Relaxed surfaces of KYP2O7 (P21/c)

Miller indices refer to the conventional cell with roughly a = 7.6 Å, b = 11.0 Å, c = 8.6 Å, beta = 107.5°. A slab's termination, or an adsorbate's site, needn't be the most stable one. Unless it was free, the lattice is the bulk crystal's, which may come from another functional.

A (001) slab (8 K, 56 O, 16 P and 8 Y atoms), relaxed in r2SCAN+rVV10 with the first 40 atoms held:
88
Lattice="7.473 0 0 0 10.9323 0 0 0 31.6353" pbc="T T F"
K 2.381 7.444 12.283
P 4.142 3.822 13.286
P 7.265 9.773 13.299
O 5.667 9.981 13.265
O 0.896 5.423 13.371
O 4.128 2.333 13.585
O 1.167 2.934 13.645
O 5.473 4.426 13.699
Y 2.333 0.99 13.763
Y 6.391 6.456 13.778
O 3.251 9.892 13.842
O 0.083 8.401 13.896
O 4.596 7.799 13.956
P 1.459 4.307 14.242
O 0.355 10.889 14.17
O 3.057 4.515 14.275
P 4.582 9.288 14.254
K 6.343 1.978 15.258
O 0.984 4.41 15.666
O 4.993 9.662 15.662
O 2.48 1.27 15.973
O 6.489 6.522 15.969
K 1.13 8.955 16.378
P 2.891 1.644 17.381
O 4.416 6.417 17.36
P 6.014 6.625 17.393
O 7.118 0.043 17.465
O 7.39 2.532 17.74
O 2.877 3.133 17.679
O 4.222 1.04 17.794
Y 1.082 4.477 17.857
O 2 6.506 17.936
Y 5.14 9.943 17.873
O 6.306 7.998 17.99
O 3.345 8.599 18.05
P 0.208 1.159 18.337
O 6.577 5.509 18.265
P 3.331 7.11 18.349
O 1.806 0.951 18.37
K 5.092 3.489 19.352
O 2.106 5.914 8.19
O 5.749 0.354 8.491
K 3.685 9.201 8.505
O 5.105 2.823 9.23
O 7.209 6.232 9.155
O 1.786 0.143 9.252
P 1.325 6.536 9.328
O 1.419 8.053 9.503
P 5.375 1.372 9.577
O 2.251 2.601 9.598
O 4.787 6.191 9.593
Y 3.439 4.464 9.665
O 5.966 8.386 9.685
Y 7.349 10.126 9.799
P 6.042 6.902 10.052
O 3.982 0.783 10.172
P 2.436 1.2 10.151
O 1.749 5.726 10.567
O 6.421 1.159 10.67
K 7.453 3.621 11.247
O 6.358 6.66 11.514
O 1.985 1.087 11.583
O 3.777 4.168 11.854
O 0.272 9.79 11.871
O 7.201 1.142 19.765
O 3.697 6.765 19.781
O 1.115 4.272 20.122
O 5.489 9.845 20.052
K 0.02 7.311 20.389
O 1.052 9.774 20.965
O 5.724 5.206 21.068
P 5.037 9.732 21.484
O 3.491 10.15 21.463
P 1.431 4.03 21.583
Y 0.124 0.806 21.836
O 1.507 2.547 21.951
O 2.686 4.741 22.042
Y 4.034 6.468 21.971
O 5.222 8.332 22.037
O 6.054 2.879 22.132
P 2.098 9.56 22.058
P 6.148 4.396 22.308
O 2.368 8.109 22.405
O 5.687 10.79 22.384
O 0.264 4.7 22.48
K 3.788 1.732 23.13
O 1.724 10.578 23.145
O 5.367 5.019 23.445

A (100) slab (8 K, 56 O, 16 P and 8 Y atoms), relaxed in r2SCAN+rVV10 with the first 36 atoms held:
88
Lattice="8.5627 0 0 0 10.9323 0 0 0 29.5707" pbc="T T F"
O 6.65 0.951 12.312
O 2.368 4.515 12.312
O 7.121 6.506 12.253
O 2.84 9.892 12.253
O 0.575 1.27 12.368
O 4.857 4.196 12.368
Y 2.647 0.99 13.154
Y 6.928 4.477 13.154
K 4.076 7.444 13.541
K 8.357 8.955 13.541
O 4.714 1.056 13.889
P 6.214 1.159 13.85
P 1.933 4.307 13.85
O 0.432 4.41 13.889
O 6.7 2.532 14.303
O 2.419 2.934 14.303
O 6.883 0.043 14.644
O 2.602 5.423 14.644
O 5.961 5.509 14.927
O 1.679 10.889 14.927
O 6.144 7.998 15.267
O 1.863 8.401 15.267
O 8.13 6.522 15.682
P 6.63 6.625 15.72
P 2.348 9.773 15.72
O 3.849 9.877 15.682
K 0.206 1.978 16.03
K 4.487 3.489 16.03
Y 1.635 6.456 16.417
Y 5.916 9.943 16.417
O 3.706 6.736 17.202
O 7.987 9.662 17.202
O 5.723 1.04 17.317
O 1.442 4.426 17.317
O 6.195 6.417 17.259
O 1.913 9.981 17.259
O 7.925 5.477 7.766
O 3.644 10.922 7.766
O 8.402 7.969 8.198
O 4.121 8.43 8.198
O 1.664 6.251 8.517
P 0.157 6.499 8.491
P 4.439 9.899 8.491
O 5.945 10.148 8.517
K 2.271 1.615 9.163
K 6.553 3.851 9.163
Y 3.646 6.618 9.282
Y 7.928 9.781 9.282
O 8.303 6.344 10.104
O 5.787 6.55 10.096
O 1.505 9.848 10.096
O 4.021 10.055 10.104
O 7.937 0.992 10.157
O 3.656 4.474 10.157
P 7.044 7.003 10.82
P 2.763 9.396 10.82
O 2.944 7.873 10.859
O 7.226 8.526 10.859
P 7.916 1.618 11.544
O 3.342 2.356 11.476
O 7.623 3.11 11.476
P 3.635 3.848 11.544
P 4.928 7.085 18.026
P 0.647 9.314 18.026
O 0.94 7.822 18.095
O 5.221 8.577 18.095
O 1.337 2.407 18.712
O 5.619 3.06 18.712
P 5.8 1.536 18.75
P 1.518 3.93 18.75
O 4.907 6.458 19.414
O 0.626 9.94 19.414
O 4.541 0.878 19.467
O 7.057 1.084 19.475
O 2.776 4.382 19.475
O 0.26 4.588 19.467
Y 0.635 1.152 20.289
Y 4.916 4.315 20.289
K 2.01 7.081 20.407
K 6.292 9.318 20.407
O 2.617 0.785 21.053
P 4.124 1.033 21.08
P 8.406 4.433 21.08
O 6.899 4.682 21.053
O 4.442 2.503 21.372
O 0.16 2.963 21.372
O 4.919 0.011 21.805
O 0.638 5.455 21.805

A (111) slab (12 K, 84 O, 24 P and 12 Y atoms), relaxed in r2SCAN+rVV10 with the first 46 atoms held:
132
Lattice="12.9055 0 0 5.7758 11.9165 0 0 0 28.4555" pbc="T T F"
O 6.944 11.307 11.944
O 11.35 6.678 12.13
O 10.383 4.383 12.161
K 14.598 5.573 12.321
Y 12.009 8.796 12.348
O 12.836 10.911 12.36
Y 8.883 2.752 12.545
O 7.096 1.431 12.997
O 2.009 2.628 12.958
P 10.583 5.661 12.957
O 16.436 7.468 13.031
O 3.958 0.048 13.101
O 9.117 6.327 13.163
O 6.632 6.135 13.342
P 12.989 11.913 13.499
O 10.509 9.63 13.801
O 12.682 2.114 13.92
K 5.258 3.244 13.895
P 7.903 5.722 14.034
O 8.057 4.206 14.081
O 13.299 8.336 14.112
O 10.197 2.114 14.182
P 10.309 11.085 14.19
P 14.148 2.719 14.266
O 11.158 5.467 14.344
O 14.26 11.69 14.273
P 16.554 8.081 14.421
O 16.4 9.598 14.374
O 11.775 11.69 14.535
K 6.294 10.56 14.561
O 13.948 4.173 14.655
P 11.468 1.891 14.957
O 4.919 7.668 15.113
O 15.34 7.477 15.292
O 1.818 1.839 15.354
O 8.021 6.336 15.424
O 11.586 0.456 15.459
P 13.874 8.142 15.498
O 9.542 11.176 15.497
Y 15.574 11.051 15.91
O 11.622 2.893 16.096
Y 12.448 5.008 16.108
K 9.859 8.23 16.135
O 13.107 7.125 16.325
O 14.074 9.42 16.294
O 4.607 2.496 16.512
O 3.353 6.826 7.582
O 17.306 9.161 7.635
O 13.059 1.18 8.106
Y 14.833 5.249 8.303
K 7.313 7.681 8.403
P 16.702 8.009 8.432
O 10.254 0.555 8.521
O 13.218 3.711 8.509
O 13.354 7.088 8.547
Y 17.891 11.13 8.488
O 9.231 9.319 8.706
O 8.205 4.615 8.854
P 13.063 2.312 9.126
O 15.327 8.666 9.056
O 3.365 4.003 9.217
O 5.804 3.986 9.443
K 10.741 5.135 9.522
O 4.664 7.641 9.614
P 14.218 7.653 9.662
O 6.402 10.13 9.744
O 11.546 2.369 9.762
P 10.594 1.049 9.918
P 7.226 4.628 9.977
P 9.493 9.948 10.027
O 15.037 6.43 10.126
O 9.342 11.478 10.087
O 1.127 2.077 10.248
K 6.234 0.543 10.283
P 4.448 3.808 10.278
O 6.893 6.055 10.414
O 17.246 11.85 10.512
O 10.802 9.538 10.689
O 9.452 1.445 10.813
O 13.607 8.408 10.807
O 4.392 2.401 10.857
O 8.344 9.371 11.086
O 7.539 3.744 11.173
P 6.877 9.989 11.196
O 4.386 4.852 11.39
Y 2.659 1.027 11.504
Y 5.333 6.893 11.694
K 15.614 10.155 11.901
O 6.047 8.986 11.982
O 5.504 4.817 16.473
K 8.844 3.648 16.554
Y 6.218 6.91 16.761
Y 3.117 0.86 16.952
O 7.166 8.952 17.066
P 4.674 3.815 17.26
O 16.918 10.06 17.282
O 3.207 4.432 17.37
O 9.23 0.442 17.642
O 10.85 5.396 17.649
O 7.159 11.402 17.599
O 13.655 4.265 17.766
O 7.211 1.953 17.943
O 4.658 7.748 18.042
K 12.447 1.344 18.173
P 7.104 9.995 18.178
O 10.424 11.727 18.208
O 9.42 7.374 18.329
O 2.209 2.325 18.368
P 2.059 3.855 18.428
P 8.087 0.838 18.538
P 17.231 9.175 18.479
O 5.149 3.673 18.712
O 12.911 11.435 18.693
O 6.888 6.163 18.841
P 10.24 6.151 18.794
K 13.716 8.668 18.933
O 5.748 9.817 19.012
O 8.187 9.8 19.239
P 11.394 11.491 19.33
O 9.13 5.137 19.399
O 16.252 9.188 19.602
O 2.32 4.484 19.749
O 8.427 1.332 19.935
O 11.103 6.715 19.909
O 11.239 10.092 19.947
Y 6.566 2.673 19.967
P 7.755 5.795 20.023
K 4.238 6.123 20.053
Y 9.624 8.555 20.153
O 5.623 0.707 20.35
O 7.151 4.643 20.82
O 8.198 6.978 20.873
